Relaxed surfaces of Li11S16Sb3TaRb (P-1)

Miller indices refer to the conventional cell with roughly a = 7.9 Å, b = 6.4 Å, c = 29.4 Å, alpha = 89.1°, beta = 94.1°, gamma = 89.8°. A slab's termination, or an adsorbate's site, needn't be the most stable one. Unless it was free, the lattice is the bulk crystal's, which may come from another functional.

A (010) slab (44 Li, 4 Rb, 64 S, 12 Sb and 4 Ta atoms), relaxed in r2SCAN+rVV10 with the first 64 atoms held:
128
Lattice="7.9135 0 0 -2.0111 29.1678 0 0 0 31.2115" pbc="T T F"
S 2.074 11.438 13.465
Sb 3.927 24.527 13.549
Li 2.003 27.922 13.52
Li 5.851 27.922 13.525
S 1.985 4.714 13.626
S -0.041 7.985 13.63
S 4.045 8.016 13.635
S 6.018 11.32 13.601
Ta 3.88 17.607 13.618
Li 2.042 21.068 13.646
Li 5.842 21.101 13.644
Li -0.021 24.645 13.588
S 5.936 4.486 13.695
Li -0.118 17.844 13.704
S -0.051 1.196 13.779
S 4.013 1.194 13.782
Rb 0.13 13.884 13.98
S 5.748 16.4 14.119
S 2.017 23.421 14.335
S 5.848 23.44 14.335
S 3.925 26.737 14.326
S -0.027 26.951 14.332
Li 1.982 2.439 14.441
Li -0.036 5.694 14.45
Li 4.003 5.719 14.445
Sb 5.973 9.126 14.387
Li 1.977 9.189 14.366
S 1.989 16.55 14.352
S 3.966 19.746 14.419
Sb 5.937 2.297 14.533
S -0.026 20.146 14.475
Li 4.016 12.09 14.573
Li 1.9 17.188 16.639
S 5.942 9.132 16.737
Sb -0.021 26.981 16.679
S 1.95 9.532 16.793
Li 3.939 20.09 16.845
Sb -0.057 20.152 16.824
Li 1.913 23.56 16.767
Li 5.952 23.584 16.762
Li 3.934 26.84 16.77
S 5.943 2.327 16.88
S 1.991 2.542 16.886
S 0.067 5.839 16.877
S 3.899 5.857 16.877
S 3.927 12.728 16.86
S 0.168 12.879 17.092
Rb 5.786 15.395 17.231
S 1.903 28.085 17.429
S 5.967 28.082 17.432
Li 6.034 11.434 17.507
S -0.02 24.792 17.517
Li 5.937 4.633 17.623
Li 0.074 8.178 17.568
Li 3.874 8.211 17.566
Ta 2.036 11.671 17.594
S -0.102 17.959 17.61
S 1.871 21.263 17.577
S 5.957 21.294 17.582
S 3.931 24.564 17.586
Li 0.065 1.357 17.686
Li 3.913 1.356 17.691
Sb 1.989 4.752 17.662
S 3.842 17.84 17.746
S -0.036 26.706 7.932
S -0.075 19.702 8.092
Rb 5.844 15.479 9.795
Sb -0.033 26.858 10.152
S 1.888 9.628 10.306
Sb -0.065 19.848 10.324
S 1.996 2.539 10.383
S 0.076 5.794 10.419
S 3.847 5.849 10.435
S 4.004 12.746 10.586
Li 3.926 26.836 10.628
S 0.283 13.075 10.745
Li 1.804 23.358 10.714
Li 6.025 23.372 10.684
Li 3.898 19.93 10.818
S -1.923 27.991 11.096
S 1.862 27.987 11.093
Li 0.345 8.043 11.212
Li 3.542 8.12 11.213
Ta 2.082 11.721 11.211
Li 6.139 11.853 11.236
S 1.819 21.033 11.221
S 5.973 21.06 11.205
S 3.915 24.458 11.192
S -0.04 24.723 11.214
Sb 1.975 4.711 11.251
Li 5.913 5.002 11.335
Li 0.346 1.175 11.369
Li 3.633 1.17 11.375
S 3.756 17.596 11.351
S -0.265 17.723 11.358
Li 1.706 16.554 11.693
Li 4.21 12.724 19.518
Li 2.283 28.108 19.836
Li 5.57 28.104 19.843
S 6.18 11.556 19.853
S 2.16 11.682 19.86
Li 0.003 24.276 19.877
S 5.956 4.555 19.997
S 2.001 4.82 20.02
S -0.058 8.219 20.007
S 4.097 8.245 19.991
Li -0.224 17.426 19.976
Ta 3.834 17.557 20
Li 2.374 21.158 19.999
Li 5.571 21.235 19.999
Sb 3.941 24.567 19.961
S -0.074 1.288 20.116
S 4.054 1.292 20.119
Li 2.018 9.348 20.394
Li -0.109 5.906 20.528
Li 4.112 5.921 20.497
S 5.633 16.204 20.467
Li 1.99 2.442 20.584
S 1.912 16.532 20.625
S 2.069 23.429 20.776
S 5.839 23.485 20.793
S 3.92 26.74 20.829
Sb 5.981 9.43 20.888
S 4.028 19.651 20.906
Sb 5.948 2.42 21.06
Rb 0.072 13.8 21.417
S 5.99 9.577 23.119
S 5.951 2.573 23.28

A (11-2) slab (66 Li, 6 Rb, 96 S, 18 Sb and 6 Ta atoms), relaxed in r2SCAN+rVV10 with the first 76 atoms held:
192
Lattice="10.1561 0 0 0.2731 30.5429 0 0 0 30.2706" pbc="T T F"
S 1.807 10.792 12.214
Li 1.369 13.181 12.191
Sb 3.263 3.766 12.506
Li 4.787 7.366 12.643
S 3.207 14.859 12.699
Li 6.217 22.424 12.727
Li 6.367 11.075 12.795
S 9.377 18.639 12.824
Li 7.797 26.132 12.88
Sb 9.322 29.733 13.016
Li 7.792 14.281 13.348
Li 1.059 20.318 13.331
S 0.621 22.706 13.308
S 5.245 2.908 13.41
S 6.888 6.627 13.518
S 2.263 26.198 13.498
Li 2.741 23.798 13.667
Sb 4.23 27.446 13.743
S 3.716 29.731 13.694
S 8.448 10.179 13.822
Li 5.431 0.512 13.914
Li 9.87 3.163 13.92
S 9.968 13.708 14.042
S 5.6 20.442 13.982
S 7.311 24.113 14.147
Li 1.295 6.668 14.153
S 1.792 4.299 14.256
Li 2.887 10.437 14.334
S 8.82 27.814 14.266
S 10.062 0.768 14.418
S 3.341 8.045 14.478
S 4.818 11.919 14.495
Ta 4.358 14.158 14.538
Li 6.397 4.621 14.772
S 6.279 15.367 14.824
Rb 1.122 16.626 14.812
Sb 9.277 23.211 15.044
Li 7.932 8.143 15.055
Sb 9.463 11.765 15.226
Li 0.652 26.833 15.215
S 2.305 19.609 15.447
Rb 7.462 18.35 15.459
Li 2.187 30.355 15.498
Ta 4.226 20.818 15.733
S 3.766 23.057 15.775
S 5.243 26.931 15.792
S 8.405 3.665 15.852
Li 5.697 24.539 15.936
S 6.519 0.134 16.015
S 9.92 7.162 16.005
S 1.273 10.863 16.124
Li 7.289 28.308 16.118
S 8.772 21.268 16.229
S 2.984 14.534 16.289
Li 8.597 1.27 16.351
Li 2.879 3.921 16.356
S 10.292 24.797 16.448
Sb 4.354 7.53 16.527
S 4.868 5.245 16.576
Li 5.843 11.178 16.603
S 6.321 8.778 16.772
S 1.696 28.349 16.753
S 3.065 1.525 16.86
Li 7.525 14.659 16.94
Li 0.792 20.695 16.923
S 7.963 12.27 16.963
Sb 9.418 5.243 17.254
Li 0.787 8.844 17.391
S 9.363 16.337 17.447
Li 2.367 12.553 17.543
Li 2.217 23.901 17.476
S 5.377 20.117 17.572
Li 3.797 27.61 17.628
Sb 5.048 0.668 17.765
Li 7.214 21.795 18.08
S 6.777 24.184 18.057
S 7.434 13.474 7.995
Sb 4.444 28.008 8.373
S 4.535 21.169 8.474
S 9.224 6.312 8.59
S 7.769 1.954 8.687
S 6.235 24.826 8.672
Sb 8.224 26.094 8.729
Li 0.108 8.521 8.87
Li 1.137 12.022 9.032
S 3.515 11.965 9.041
Li 6.044 19.4 8.998
S 2.458 8.411 9.107
S 8.766 18.866 9.093
S 6.98 28.233 9.107
Li 8.904 3.891 9.193
S 6.065 2.95 9.432
S 1.1 22.553 9.35
Li 4.111 1.684 9.5
S 9.105 10.512 9.542
Li 6.184 22.631 9.49
Li 1.305 24.89 9.457
Li 6.96 9.462 9.629
S 2.921 26.631 9.639
Li 5.636 5.194 9.7
S 4.095 29.952 9.734
S 7.592 6.837 9.753
Ta 8.429 12.765 9.811
Li 8.275 30.346 9.796
Rb 5.052 14.954 9.888
S 0.217 13.931 10.109
Sb 3.06 21.667 10.216
Rb 0.999 17.1 10.303
Li 1.722 6.555 10.417
Sb 3.27 10.165 10.448
Li 4.691 25.283 10.469
S 9.356 25.577 10.87
S 2.268 2.289 11.026
S 6.014 18.1 11.067
Ta 7.985 19.294 11.126
S 7.66 21.576 11.071
Li 9.625 23.065 11.147
Li 5.863 29.046 11.1
S 0.386 29.384 11.07
S 3.793 5.688 11.217
S 5.318 9.363 11.342
S 2.46 19.759 11.435
Li 1.18 27.08 11.357
S 6.964 13.029 11.532
Li 6.909 2.563 11.586
S 4.141 23.232 11.648
Li 2.579 30.367 11.563
S 9.03 3.902 11.677
Sb 8.512 6.146 11.949
Li 9.803 9.893 11.866
S 5.71 26.883 12.047
S 0.255 7.486 12.077
S 7.06 0.142 12.172
Li 4.454 19.131 12.461
Li 4.13 15.845 17.81
S 1.25 4.291 18.099
S 2.874 8.093 18.223
S 8.329 27.491 18.194
Sb 10.228 28.83 18.322
Li 8.937 25.083 18.404
S 9.437 0.531 18.594
S 4.442 11.744 18.623
Li 1.402 1.87 18.685
Li 6.005 4.609 18.708
S 1.62 21.947 18.739
S 6.124 15.218 18.836
Li 7.404 7.896 18.914
S 3.266 25.613 18.929
Li 9.115 11.911 19.123
Ta 0.599 15.682 19.145
S 4.791 29.288 19.054
S 6.043 2.144 19.245
S 8.198 5.592 19.201
Li 2.721 5.93 19.17
S 0.924 13.4 19.199
S 2.57 16.876 19.204
S 9.384 9.399 19.401
Li 3.893 9.693 19.802
Sb 5.314 24.811 19.822
Li 6.861 28.421 19.853
Rb 7.585 17.876 19.968
Sb 5.524 13.309 20.055
S 8.367 21.046 20.162
Rb 3.532 20.022 20.382
Li 0.309 4.63 20.474
S 4.489 5.024 20.537
Ta 10.311 22.211 20.46
S 0.992 28.139 20.518
S 5.663 8.346 20.631
Li 1.624 25.514 20.641
Li 2.948 29.782 20.57
S 9.635 24.464 20.729
S 2.245 1.484 20.838
Li 4.2 2.749 20.77
Li 7.279 10.086 20.813
Li 2.399 12.346 20.781
S 7.484 12.423 20.92
Li 9.563 0.543 21.078
S 1.604 6.743 21.164
S 9.974 16.11 21.178
S 5.069 23.011 21.229
Li 7.447 22.954 21.238
S 6.126 26.565 21.163
Li 2.54 15.576 21.273
Li 8.476 26.455 21.4
Sb 0.36 8.882 21.542
S 0.542 2.48 21.583
S 2.348 10.15 21.598
S 9.516 28.664 21.681
S 4.049 13.807 21.796
Sb 4.14 6.968 21.898
S 1.15 21.503 22.275

A (11-2) slab (110 Li, 10 Rb, 160 S, 30 Sb and 10 Ta atoms), relaxed in r2SCAN+rVV10 with the first 78 atoms held:
320
Lattice="10.1561 0 0 0.2731 30.5429 0 0 0 39.7677" pbc="T T F"
Li 7.525 14.659 16.94
Li 0.792 20.695 16.923
S 7.963 12.27 16.963
Sb 9.418 5.243 17.254
Li 0.787 8.844 17.391
S 9.363 16.337 17.447
Li 2.367 12.553 17.543
Li 2.217 23.901 17.476
S 5.377 20.117 17.572
Li 3.797 27.61 17.628
Sb 5.048 0.668 17.765
Li 3.791 15.759 18.097
Li 7.214 21.795 18.08
S 6.777 24.184 18.057
S 1.245 4.386 18.159
S 8.419 27.675 18.247
S 2.887 8.105 18.266
S 9.599 0.666 18.443
Li 8.897 25.276 18.416
Sb 10.386 28.924 18.492
S 4.448 11.657 18.571
Li 1.431 1.99 18.663
Li 5.869 4.641 18.669
S 1.599 21.92 18.73
S 5.968 15.186 18.79
Li 7.45 8.146 18.901
S 3.31 25.591 18.895
S 7.948 5.777 19.005
S 4.819 29.292 19.014
Li 9.042 11.915 19.083
S 6.062 2.246 19.167
S 9.497 9.523 19.227
S 0.817 13.397 19.244
Ta 0.358 15.636 19.286
Li 2.397 6.098 19.521
S 2.278 16.845 19.572
Rb 7.277 18.104 19.561
Li 3.931 9.621 19.804
Sb 5.276 24.688 19.793
Sb 5.463 13.243 19.975
Li 6.808 28.311 19.964
Li 8.069 1.29 20.247
Rb 3.462 19.828 20.207
S 8.461 21.087 20.196
Ta 0.225 22.296 20.481
S 9.922 24.535 20.524
S 1.242 28.409 20.541
S 4.404 5.143 20.601
Li 1.697 26.017 20.685
S 2.518 1.612 20.763
S 5.92 8.64 20.753
S 7.429 12.341 20.873
Li 3.289 29.786 20.867
S 9.14 16.012 21.037
S 4.771 22.746 20.977
Li 4.597 2.748 21.099
Li 9.035 5.399 21.105
S 6.291 26.275 21.197
S 0.867 6.723 21.325
Sb 0.353 9.008 21.276
Li 1.842 12.656 21.352
S 2.32 10.256 21.521
S 7.852 29.826 21.502
S 9.221 3.003 21.609
S 3.962 13.748 21.711
Li 3.525 16.136 21.688
Li 6.948 22.172 21.671
Sb 5.418 6.721 22.003
Li 6.942 10.322 22.14
S 5.362 17.815 22.196
Li 8.372 25.379 22.224
Li 8.522 14.03 22.292
S 1.376 21.595 22.321
Li 9.952 29.088 22.377
Sb 1.048 2.145 22.513
Li 9.947 17.237 22.845
Li 3.214 23.273 22.828
S 2.776 25.662 22.805
S 7.638 13.613 8.003
Sb 4.47 27.993 8.335
S 4.568 21.071 8.495
S 6.312 24.643 8.704
Sb 8.219 26.018 8.658
S 9.381 6.393 8.754
Li 0.274 8.636 8.785
S 3.615 11.897 8.933
S 8.493 18.907 8.929
S 7.9 1.989 8.962
Li 5.937 19.198 8.968
S 2.601 8.311 9.119
S 6.947 28.125 9.169
Li 9.056 3.966 9.296
S 1.122 22.485 9.297
S 6.091 2.993 9.359
Li 1.393 24.826 9.416
Li 4.187 1.655 9.495
S 9.25 10.596 9.587
Li 1.307 12.005 9.624
Li 6.257 22.46 9.59
S 2.981 26.59 9.608
Li 7.167 9.458 9.739
S 4.12 29.929 9.7
Li 5.778 5.231 9.825
Ta 8.55 12.845 9.838
Rb 5.073 14.884 9.782
Rb 0.935 17.235 9.777
S 7.718 6.916 9.879
Li 8.216 30.263 9.867
Sb 3.059 21.588 10.202
S 0.297 14.036 10.292
Sb 3.46 10.104 10.356
Li 4.741 25.224 10.443
Li 1.692 6.553 10.489
S 9.464 25.516 10.744
S 2.356 2.251 11.024
S 0.305 29.397 11.028
S 5.931 18.033 11.125
Ta 7.917 19.189 11.066
Li 9.628 23.012 11.082
S 3.831 5.675 11.2
Li 5.775 28.943 11.192
S 7.687 21.466 11.287
Li 1.209 27.107 11.283
S 5.459 9.364 11.376
S 2.397 19.684 11.403
Li 6.984 2.487 11.495
S 6.995 13.044 11.491
Li 2.539 30.305 11.488
S 4.14 23.164 11.618
S 8.999 3.977 11.743
Li 9.918 9.899 11.921
Sb 8.558 6.226 12.125
S 1.964 10.825 12.063
S 5.712 26.746 12.112
S 6.974 0.089 12.217
S 0.343 7.515 12.242
Li 1.55 13.304 12.336
Sb 3.375 3.729 12.483
Li 4.365 19.096 12.51
Li 4.784 7.384 12.632
S 9.429 18.314 12.555
S 3.361 14.912 12.667
Li 8 26.045 12.654
Li 6.389 11.161 12.852
Li 6.146 22.414 12.869
Sb 9.275 29.732 13.013
Li 7.877 14.422 13.18
Li 0.869 20.243 13.221
S 0.589 22.668 13.256
S 5.361 2.943 13.437
S 2.198 26.173 13.46
S 6.876 6.72 13.649
Li 2.728 23.746 13.579
S 3.668 29.636 13.587
Li 9.966 3.117 13.837
S 8.449 10.212 13.82
Sb 4.201 27.339 13.777
Li 5.297 0.542 13.98
S 9.994 13.711 14.035
S 5.542 20.415 14.021
S 7.343 24.176 14.123
S 1.864 4.299 14.206
S 8.816 27.778 14.205
Li 1.443 6.668 14.299
Li 2.874 10.472 14.301
S 10.063 0.748 14.412
S 3.404 8.083 14.487
S 4.807 11.903 14.494
Ta 4.426 14.168 14.529
Rb 1.166 16.618 14.721
Li 6.416 4.627 14.84
S 6.374 15.319 14.829
Sb 9.283 23.204 15.01
Li 7.949 8.261 15.158
Sb 9.469 11.799 15.234
Li 0.642 26.803 15.216
Rb 7.524 18.344 15.332
S 2.265 19.613 15.42
Li 2.215 30.317 15.446
S 3.753 23.072 15.746
S 8.46 3.678 15.797
Ta 4.183 20.82 15.76
S 5.212 26.922 15.85
Li 5.709 24.531 15.923
S 6.505 0.123 16.008
S 9.927 7.161 16.002
S 1.274 10.855 16.104
Li 7.286 28.268 16.083
S 8.763 21.265 16.204
Li 8.593 1.264 16.339
Li 2.882 3.915 16.345
S 3.021 14.544 16.259
S 10.291 24.776 16.445
S 4.868 5.268 16.588
Sb 4.385 7.561 16.554
Li 5.822 11.232 16.6
S 1.69 28.348 16.749
S 3.067 1.516 16.843
S 6.328 8.834 16.831
S 7.399 5.872 22.925
S 4.411 29.098 22.937
S 9.049 9.584 23.018
S 5.598 2.121 23.18
Li 4.917 26.699 23.168
Sb 6.354 30.371 23.213
S 0.448 13.156 23.323
Li 7.584 3.474 23.423
Li 1.873 6.125 23.429
S 7.718 23.388 23.509
S 1.976 16.667 23.564
Li 3.453 9.664 23.684
S 9.465 27.076 23.664
S 0.539 0.227 23.765
S 3.961 7.265 23.759
Li 5.03 13.4 23.845
S 5.527 11.01 23.918
S 2.006 3.711 23.971
S 6.986 14.859 24.022
Ta 6.556 17.112 24.008
Li 8.524 7.615 24.322
S 8.474 18.319 24.348
Rb 3.215 19.588 24.436
Sb 1.27 26.133 24.534
Li 10.097 11.129 24.551
Li 2.79 29.671 24.61
Sb 1.456 14.728 24.758
Li 4.05 2.762 24.928
S 4.365 22.613 24.939
Rb 9.573 21.313 25.047
Ta 6.313 23.764 25.239
S 5.932 26.029 25.274
S 7.335 29.849 25.281
S 0.403 6.641 25.356
Li 9.023 0.721 25.469
Li 7.865 27.46 25.467
S 8.602 3.09 25.562
S 1.923 10.154 25.563
S 3.396 13.755 25.645
S 5.197 17.516 25.747
S 0.745 24.22 25.733
Li 5.168 6.846 25.787
Li 0.499 4.271 25.93
S 2.29 27.719 25.947
Sb 6.538 10.593 25.991
S 3.59 0.668 26.119
S 7.071 8.296 26.181
Li 8.011 14.185 26.189
S 5.105 4.446 26.331
S 8.541 11.758 26.307
S 10.15 15.263 26.512
Li 9.87 17.688 26.547
Li 2.862 23.51 26.588
Sb 1.464 8.199 26.755
Li 4.593 15.518 26.898
Li 4.35 26.771 26.916
Li 5.682 0.005 27.136
Li 2.739 11.887 27.114
S 7.378 23.02 27.101
S 1.31 19.618 27.213
Sb 7.091 3.66 27.284
Li 6.374 18.835 27.257
Li 9.189 24.628 27.432
S 10.396 30.417 27.526
Sb 1.908 1.162 27.643
S 3.492 7.299 27.551
S 5.027 11.186 27.656
S 8.775 27.106 27.705
Li 0.821 28.033 27.846
S 1.467 3.412 28.025
S 6.599 14.768 28.15
Li 3.482 4.902 28.273
Li 8.2 7.627 28.28
S 3.744 24.887 28.277
S 8.342 18.247 28.364
S 5.28 28.568 28.391
Li 9.53 10.825 28.484
S 3.052 16.466 28.48
S 6.635 1.713 28.567
Li 4.964 8.988 28.575
S 4.808 19.899 28.643
S 8.109 5.138 28.744
S 0.278 8.535 28.739
Li 1.111 14.92 28.685
Ta 2.822 18.742 28.702
S 1.275 12.416 29.024
Li 8.774 0.836 29.279
Li 5.998 12.708 29.324
Sb 7.279 27.828 29.412
S 0.286 23.895 29.475
Sb 7.68 16.343 29.565
S 2.748 0.473 29.889
Li 4.688 2.157 29.943
Li 2.523 7.669 29.901
Ta 2.189 25.086 29.93
Rb 9.804 20.696 29.99
Rb 5.666 23.047 29.986
Li 3.572 28.474 30.028
S 6.619 8.003 30.068
Li 9.432 25.927 30.144
S 7.758 11.341 30.159
Li 4.482 15.471 30.178
S 1.489 27.335 30.181
Li 6.279 5.734 30.273
S 4.375 4.396 30.409
Li 9.346 13.105 30.352
Li 1.41 3.423 30.472
S 9.617 15.447 30.471
S 3.792 9.807 30.599
S 8.138 29.62 30.649
S 2.566 5.399 30.805
Li 4.802 18.733 30.8
S 2.246 19.025 30.838
S 7.124 26.035 30.835
S 1.085 0.996 31.014
Li 0.309 29.296 30.983
Sb 2.52 11.914 31.11
S 4.427 13.289 31.064
S 6.171 16.86 31.273
Sb 6.269 9.939 31.432
S 3.101 24.318 31.764
